Relaxed structures from a DFT study of Mo((CH3)3CN)2(N(CH3)2)2 adsorbed on Si-terminated Mo5Si3(110)

They can include metastable forms and reference structures, such as a clean host or a free molecule. Learned potentials proposed many of the starting structures, and made any amorphous part.

A slab (C12H30Mo51N4Si40), relaxed in rev-vdW-DF2 with the first 35 atoms held:
137
Lattice="14.0363 0 0 -6.6495 11.9353 0 0 0 27.5" pbc="T T F"
Si 1.071 0.597 6
Si 3.213 1.79 6
Si 5.356 2.984 6
Si 7.498 4.177 6
Si 9.64 5.371 6
Si -2.254 6.564 6
Si -0.111 7.758 6
Si 2.031 8.951 6
Si 4.173 10.145 6
Si 6.316 11.339 6
Mo 5.286 0.589 7.01
Mo 10.893 0.604 7.01
Mo 1.141 2.991 7.01
Mo 9.571 2.977 7.01
Mo -0.181 5.364 7.01
Mo 5.425 5.378 7.01
Mo -4.326 7.765 7.01
Mo 4.104 7.751 7.01
Mo -5.648 10.138 7.01
Mo -0.042 10.152 7.01
Si 8.089 0.597 7.129
Si -1.662 2.984 7.129
Si 2.622 5.371 7.129
Si 6.907 7.758 7.129
Si -2.845 10.145 7.129
Mo 2.634 0.311 8.058
Mo -0.491 0.882 8.058
Mo 6.918 2.699 8.058
Mo 3.793 3.269 8.058
Mo -2.833 5.086 8.058
Mo 8.078 5.656 8.058
Mo 1.451 7.473 8.058
Mo -1.674 8.043 8.058
Mo 5.736 9.86 8.058
Mo 2.611 10.43 8.058
Mo 7.031 0.017 9.425
Mo 9.142 1.178 9.43
Si 4.817 1.402 9.389
Si 1.612 2.176 9.381
Mo 11.318 2.4 9.427
Mo -0.61 3.564 9.418
Si 9.108 3.774 9.383
Si 5.873 4.564 9.375
Mo 1.571 4.779 9.427
Mo 3.672 5.961 9.421
Si -0.633 6.161 9.379
Si 10.156 6.961 9.376
Mo 5.856 7.167 9.424
Mo 7.957 8.347 9.424
Si 3.662 8.558 9.376
Si 0.413 9.354 9.375
Mo -3.897 9.557 9.423
Mo -1.794 10.731 9.424
Si -6.093 10.954 9.379
Si 4.708 11.741 9.385
Mo 6.936 2.672 10.748
Mo -2.822 5.064 10.728
Mo 8.073 5.683 10.731
Mo 1.468 7.444 10.719
Mo -1.687 8.066 10.725
Mo 5.744 9.834 10.738
Mo 2.598 10.451 10.728
Mo 2.646 0.264 10.776
Mo 13.53 0.907 10.755
Mo 3.796 3.331 10.776
Mo 5.308 0.567 11.728
Mo 10.871 0.601 11.736
Mo 1.081 3.014 11.7
Mo 9.589 2.974 11.735
Mo -0.177 5.351 11.734
Mo 5.437 5.411 11.711
Mo 4.108 7.744 11.727
Mo 9.706 7.766 11.729
Mo 8.379 10.103 11.716
Mo -0.053 10.155 11.721
Si 8.088 0.596 11.839
Si 12.36 2.978 11.836
Si 2.617 5.373 11.832
Si 6.909 7.758 11.835
Si -2.849 10.141 11.827
Si 3.163 1.858 12.69
Si 7.502 4.216 12.736
Si -0.103 7.751 12.742
Si 2.027 8.94 12.746
Si 6.309 11.312 12.748
Si 1.093 0.557 12.817
Si 5.369 2.966 12.815
Si 9.651 5.369 12.766
Si -2.253 6.569 12.754
Si 4.161 10.141 12.768
H -2.02 9.355 14.615
N 1.413 0.639 14.737
N 5.044 2.953 14.728
H 3.575 4.502 14.695
H 5.263 5.076 14.832
H 0.127 10.866 14.787
H 0.573 2.6 14.868
H -4.805 10.501 14.911
H -0.615 1.266 14.981
H 6.752 1.734 15.063
Mo 3.494 1.399 15.231
C 4.552 4.294 15.154
C 0.399 1.593 15.276
H 7.558 10.946 15.348
H 7.009 3.478 15.381
C -5.422 11.259 15.411
N -2.219 11.859 15.425
C 6.294 2.642 15.476
C -2.121 9.456 15.705
C -0.051 10.881 15.873
H -3.183 9.355 15.97
H 4.454 4.317 16.247
H -1.565 8.635 16.182
C -1.558 10.808 16.177
H 0.46 10.012 16.316
H 0.392 11.796 16.292
H 0.465 1.623 16.371
H 6.063 2.487 16.542
H -5.128 11.342 16.469
N 3.042 2.129 16.779
H 2.388 4.713 17.314
H 0.911 3.725 17.377
C -1.804 10.991 17.681
C 1.85 3.955 17.9
H -2.879 10.936 17.908
H 5.224 0.032 18.019
C 2.706 2.686 18.07
H -1.287 10.2 18.245
H 4.587 3.795 18.286
H 0.991 1.357 18.393
C 4.01 3.027 18.819
C 1.935 1.63 18.886
H 4.637 2.131 18.929
H 1.603 4.385 18.882
H 2.54 0.722 19.01
H 3.771 3.415 19.821
H 1.694 2.033 19.881

A slab (C12H30Mo51N4Si40), relaxed in rev-vdW-DF2 with the first 35 atoms held:
137
Lattice="14.0363 0 0 -6.6495 11.9353 0 0 0 27.5" pbc="T T F"
Si 1.071 0.597 6
Si 3.213 1.79 6
Si 5.356 2.984 6
Si 7.498 4.177 6
Si 9.64 5.371 6
Si -2.254 6.564 6
Si -0.111 7.758 6
Si 2.031 8.951 6
Si 4.173 10.145 6
Si 6.316 11.339 6
Mo 5.286 0.589 7.01
Mo 10.893 0.604 7.01
Mo 1.141 2.991 7.01
Mo 9.571 2.977 7.01
Mo -0.181 5.364 7.01
Mo 5.425 5.378 7.01
Mo -4.326 7.765 7.01
Mo 4.104 7.751 7.01
Mo -5.648 10.138 7.01
Mo -0.042 10.152 7.01
Si 8.089 0.597 7.129
Si -1.662 2.984 7.129
Si 2.622 5.371 7.129
Si 6.907 7.758 7.129
Si -2.845 10.145 7.129
Mo 2.634 0.311 8.058
Mo -0.491 0.882 8.058
Mo 6.918 2.699 8.058
Mo 3.793 3.269 8.058
Mo -2.833 5.086 8.058
Mo 8.078 5.656 8.058
Mo 1.451 7.473 8.058
Mo -1.674 8.043 8.058
Mo 5.736 9.86 8.058
Mo 2.611 10.43 8.058
Mo 9.149 1.164 9.42
Si 4.845 1.401 9.368
Si 1.57 2.183 9.37
Mo 11.319 2.385 9.412
Mo -0.619 3.571 9.421
Si 9.119 3.769 9.375
Si 5.87 4.58 9.377
Mo 1.568 4.785 9.422
Mo 3.671 5.972 9.424
Si -0.622 6.2 9.392
Si -3.853 6.963 9.378
Mo 5.854 7.185 9.423
Mo 7.968 8.333 9.411
Si 3.645 8.572 9.386
Si 0.404 9.345 9.446
Mo -3.9 9.557 9.405
Mo -1.782 10.729 9.415
Si 7.927 10.949 9.375
Si 4.704 11.712 9.383
Mo 0.382 11.93 9.434
Mo 2.668 0.31 10.698
Mo 6.931 2.671 10.722
Mo 3.775 3.309 10.716
Mo 11.206 5.043 10.718
Mo 8.064 5.676 10.724
Mo 13.531 0.902 10.778
Mo 1.459 7.45 10.797
Mo -1.666 8.082 10.817
Mo 5.767 9.83 10.78
Mo 2.577 10.443 10.757
Mo 5.274 0.609 11.707
Mo 10.876 0.6 11.714
Mo 1.143 2.99 11.715
Mo 9.563 2.957 11.728
Mo -0.202 5.266 11.713
Mo 5.43 5.396 11.73
Mo 4.18 7.721 11.71
Mo 9.689 7.756 11.711
Mo -5.608 10.137 11.698
Si 8.096 0.589 11.8
Si 12.34 2.944 11.828
Si 2.62 5.373 11.821
Si 6.944 7.771 11.838
Si -2.876 10.138 11.757
Mo -0.104 10.165 12.057
Si 1.154 0.566 12.719
Si 3.228 1.808 12.749
Si 5.341 3.006 12.728
Si -2.309 6.505 12.72
Si 4.178 10.169 12.746
Si 7.49 4.17 12.755
Si 9.623 5.345 12.756
Si 2.155 8.902 12.787
Si 6.347 11.341 12.845
Si -0.101 7.537 12.877
N -0.629 10.723 14.234
H -0.218 4.674 14.392
H -2.284 9.382 14.427
H 7.434 0.363 14.532
H 5.725 0.884 14.519
H -2.709 11.12 14.493
N 6.411 11.39 14.604
N 0.069 7.486 14.714
Mo 0.75 9.267 14.716
C 6.416 0.084 14.837
H 11.746 1.093 14.777
H 2.093 5.658 14.784
H 7.722 9.747 14.775
C -1.956 10.366 14.789
H -1.638 5.343 15.244
C 12.604 0.644 15.304
C -0.563 5.126 15.339
C 7.407 10.632 15.347
H -0.633 1.413 15.368
H -5.723 11.235 15.564
C 0.244 6.376 15.697
H 4.448 9.918 15.742
H 9.694 0.141 15.826
C 1.735 6.012 15.764
H 6.372 0.006 15.937
H -1.903 10.342 15.894
H -0.427 4.375 16.133
H 2.334 6.888 16.056
N 1.768 9.734 16.075
H 12.295 0.388 16.331
H 6.979 10.296 16.307
H 1.895 5.208 16.499
C 4.089 9.653 16.748
H 4.032 8.557 16.819
C 2.772 11.809 16.858
H -1.314 7.163 17.002
C 2.713 10.282 17.019
H 8.447 0.325 17.092
C -0.245 6.904 17.055
H 0.321 7.799 17.349
H 10.17 0.302 17.541
H 4.817 10.013 17.492
H -0.111 6.132 17.827
C 2.236 9.92 18.437
H 2.212 8.829 18.571
H 1.227 10.318 18.619
H 2.921 10.348 19.185

A slab (C12H30Mo51N4Si40), relaxed in rev-vdW-DF2 with the first 35 atoms held:
137
Lattice="14.0363 0 0 -6.6495 11.9353 0 0 0 27.5" pbc="T T F"
Si 1.071 0.597 6
Si 3.213 1.79 6
Si 5.356 2.984 6
Si 7.498 4.177 6
Si 9.64 5.371 6
Si -2.254 6.564 6
Si -0.111 7.758 6
Si 2.031 8.951 6
Si 4.173 10.145 6
Si 6.316 11.339 6
Mo 5.286 0.589 7.01
Mo 10.893 0.604 7.01
Mo 1.141 2.991 7.01
Mo 9.571 2.977 7.01
Mo -0.181 5.364 7.01
Mo 5.425 5.378 7.01
Mo -4.326 7.765 7.01
Mo 4.104 7.751 7.01
Mo -5.648 10.138 7.01
Mo -0.042 10.152 7.01
Si 8.089 0.597 7.129
Si -1.662 2.984 7.129
Si 2.622 5.371 7.129
Si 6.907 7.758 7.129
Si -2.845 10.145 7.129
Mo 2.634 0.311 8.058
Mo -0.491 0.882 8.058
Mo 6.918 2.699 8.058
Mo 3.793 3.269 8.058
Mo -2.833 5.086 8.058
Mo 8.078 5.656 8.058
Mo 1.451 7.473 8.058
Mo -1.674 8.043 8.058
Mo 5.736 9.86 8.058
Mo 2.611 10.43 8.058
Mo 7.034 0.013 9.423
Mo 9.141 1.179 9.415
Si 4.843 1.397 9.379
Si 1.585 2.187 9.374
Mo 11.312 2.407 9.42
Mo -0.609 3.575 9.424
Si 9.105 3.793 9.372
Si 5.889 4.572 9.379
Mo 1.569 4.79 9.421
Mo 3.68 5.953 9.418
Si -0.63 6.175 9.377
Si 10.136 6.973 9.415
Mo 5.85 7.173 9.416
Si 3.664 8.558 9.372
Si 0.397 9.346 9.379
Mo -1.791 10.735 9.419
Si -6.09 10.935 9.389
Si 4.693 11.735 9.372
Mo 7.963 8.342 9.465
Mo -3.902 9.553 9.453
Mo 2.619 0.286 10.737
Mo 13.524 0.916 10.705
Mo 3.771 3.292 10.716
Mo -2.819 5.076 10.707
Mo 1.473 7.45 10.725
Mo -1.709 8.052 10.748
Mo 5.768 9.854 10.742
Mo 2.59 10.453 10.714
Mo 6.936 2.668 10.758
Mo 8.08 5.695 10.773
Mo 5.272 0.581 11.726
Mo 10.866 0.618 11.71
Mo 9.58 2.937 11.688
Mo 1.142 3.016 11.722
Mo -0.137 5.356 11.722
Mo 5.414 5.374 11.718
Mo 4.107 7.757 11.718
Mo -0.04 10.159 11.73
Si 8.073 0.589 11.833
Si -1.665 2.992 11.823
Si 2.648 5.384 11.834
Si 6.867 7.727 11.804
Mo -5.662 10.18 11.838
Si -2.814 10.163 11.79
Mo -4.304 7.767 11.987
Si 5.305 2.996 12.717
Si 9.727 5.257 12.738
Si -2.167 6.494 12.735
Si -0.089 7.768 12.748
Si 4.161 10.159 12.74
Si 1.01 0.684 12.764
Si 3.202 1.788 12.756
Si 7.482 4.175 12.835
Si 2.036 8.964 12.755
Si 6.271 11.425 12.762
H -4.897 10.302 13.769
H 7.64 9.206 13.997
N -4.514 8.254 14.216
C 8.665 9.423 14.319
H -2.762 9.458 14.417
H 9.641 3.208 14.63
N 7.729 4.168 14.709
H 4.437 7.132 14.683
H 8.259 2.109 14.912
Mo 8.596 6.4 14.852
H -2.569 7.766 14.95
C -3.264 8.613 14.924
C 8.674 3.106 15.141
H 5.725 9.401 15.136
H 5.735 4.695 15.182
N 6.998 7.036 15.331
H -5.434 9.833 15.346
H 6.129 2.977 15.472
C 6.512 4.012 15.534
C 4.57 6.98 15.765
H 4.442 5.911 15.983
H -3.506 8.917 15.957
H 8.835 3.185 16.226
N 9.619 6.025 16.22
C 5.947 7.505 16.22
C 5.909 9.046 16.16
H 3.771 7.527 16.289
H -1.849 5.378 16.358
H 6.849 9.478 16.529
H 6.756 4.234 16.584
H 11.23 3.91 16.662
H 5.087 9.409 16.794
C -2.487 4.868 17.094
C 10.331 5.742 17.447
H -2.492 7.565 17.451
C 6.234 7.081 17.669
H 6.262 5.987 17.762
H 9.044 4.066 18.025
H -1.892 4.665 17.997
H 7.202 7.487 17.999
C -3.235 7.064 18.084
H -4.086 7.742 18.242
H 5.447 7.463 18.336
C 9.41 5.014 18.441
H 8.544 5.639 18.698
H -2.77 6.853 19.059
H 9.966 4.79 19.363

A slab (C12H30Mo51N4Si40), relaxed in rev-vdW-DF2 with the first 35 atoms held:
137
Lattice="14.0363 0 0 -6.6495 11.9353 0 0 0 27.5" pbc="T T F"
Si 1.071 0.597 6
Si 3.213 1.79 6
Si 5.356 2.984 6
Si 7.498 4.177 6
Si 9.64 5.371 6
Si -2.254 6.564 6
Si -0.111 7.758 6
Si 2.031 8.951 6
Si 4.173 10.145 6
Si 6.316 11.339 6
Mo 5.286 0.589 7.01
Mo 10.893 0.604 7.01
Mo 1.141 2.991 7.01
Mo 9.571 2.977 7.01
Mo -0.181 5.364 7.01
Mo 5.425 5.378 7.01
Mo -4.326 7.765 7.01
Mo 4.104 7.751 7.01
Mo -5.648 10.138 7.01
Mo -0.042 10.152 7.01
Si 8.089 0.597 7.129
Si -1.662 2.984 7.129
Si 2.622 5.371 7.129
Si 6.907 7.758 7.129
Si -2.845 10.145 7.129
Mo 2.634 0.311 8.058
Mo -0.491 0.882 8.058
Mo 6.918 2.699 8.058
Mo 3.793 3.269 8.058
Mo -2.833 5.086 8.058
Mo 8.078 5.656 8.058
Mo 1.451 7.473 8.058
Mo -1.674 8.043 8.058
Mo 5.736 9.86 8.058
Mo 2.611 10.43 8.058
Mo 7.031 0.007 9.419
Mo 9.148 1.173 9.404
Si 4.827 1.39 9.377
Si 1.599 2.189 9.38
Mo 11.324 2.393 9.403
Mo -0.601 3.567 9.419
Si 9.128 3.77 9.367
Si 5.871 4.57 9.369
Mo 1.568 4.789 9.417
Si -0.622 6.174 9.376
Si -3.875 6.961 9.368
Si 3.681 8.543 9.402
Si 0.4 9.342 9.379
Mo -1.794 10.731 9.416
Si 7.934 10.915 9.403
Si 4.709 11.704 9.363
Mo 3.68 5.968 9.452
Mo 5.852 7.165 9.477
Mo 7.968 8.342 9.476
Mo -3.91 9.563 9.452
Mo 2.61 0.275 10.745
Mo -0.489 0.892 10.676
Mo 6.928 2.657 10.704
Mo 3.804 3.293 10.748
Mo -2.803 5.057 10.703
Mo 8.084 5.647 10.73
Mo 1.492 7.474 10.744
Mo -1.699 8.049 10.744
Mo 2.601 10.432 10.674
Mo 5.755 9.82 10.809
Mo 5.282 0.565 11.717
Mo 10.87 0.645 11.651
Mo 9.586 2.95 11.707
Mo 1.151 3.001 11.73
Mo -0.157 5.354 11.717
Mo -0.057 10.148 11.73
Si 8.092 0.576 11.815
Si -1.647 2.972 11.815
Mo 5.42 5.291 11.787
Si 2.598 5.362 11.79
Mo -4.251 7.724 11.786
Si 6.948 7.686 11.836
Si -2.823 10.16 11.792
Mo 4.119 7.786 11.961
Mo 8.348 10.146 11.958
Si 1.019 0.673 12.739
Si 7.53 4.094 12.743
Si 9.698 5.298 12.745
Si 1.994 9.034 12.738
Si 3.219 1.778 12.754
Si 5.408 2.887 12.787
Si -2.2 6.473 12.783
Si -0.105 7.747 12.754
Si 4.136 10.254 12.788
Si 6.241 11.425 12.789
H 5.786 5.767 13.688
H 9.179 7.658 13.684
H 3.998 5.332 14.087
N 4.477 7.415 14.102
Mo 6.394 8.666 14.083
H -3.546 8.948 14.082
N 8.468 9.638 14.098
C 4.845 6.019 14.269
C -4.576 8.59 14.264
N 5.351 10.545 14.259
H 9.703 0.183 14.665
H 11.873 1.389 14.663
H 2.554 7.073 14.971
H -4.265 11.089 14.974
C 3.464 7.681 15.137
H 3.173 8.736 15.136
C -5.263 10.637 15.136
H -6.004 11.441 15.134
H 5.236 5.793 15.276
H 9.447 8.138 15.271
C 12.199 0.79 15.529
H 13.297 0.756 15.533
N 6.934 7.7 15.459
H 2.842 10.573 15.533
C 4.915 11.327 15.505
C 3.392 11.524 15.53
H 7.4 5.033 15.738
H 8.952 5.895 15.739
H 3.868 7.43 16.133
H -5.265 10.158 16.131
C 8.045 5.7 16.33
H 9.764 0.138 16.443
H 11.877 1.317 16.441
C 7.318 7.008 16.684
C 5.352 10.543 16.744
H 4.885 9.55 16.764
H 6.442 10.412 16.761
H 5.404 5.974 17.092
H 9.208 8.088 17.088
H 8.339 5.169 17.249
C 6.085 6.694 17.562
C 8.238 7.89 17.561
H 5.053 11.086 17.654
H 5.527 7.612 17.792
H 7.753 8.848 17.792
H 6.425 6.252 18.51
H 8.435 7.368 18.509
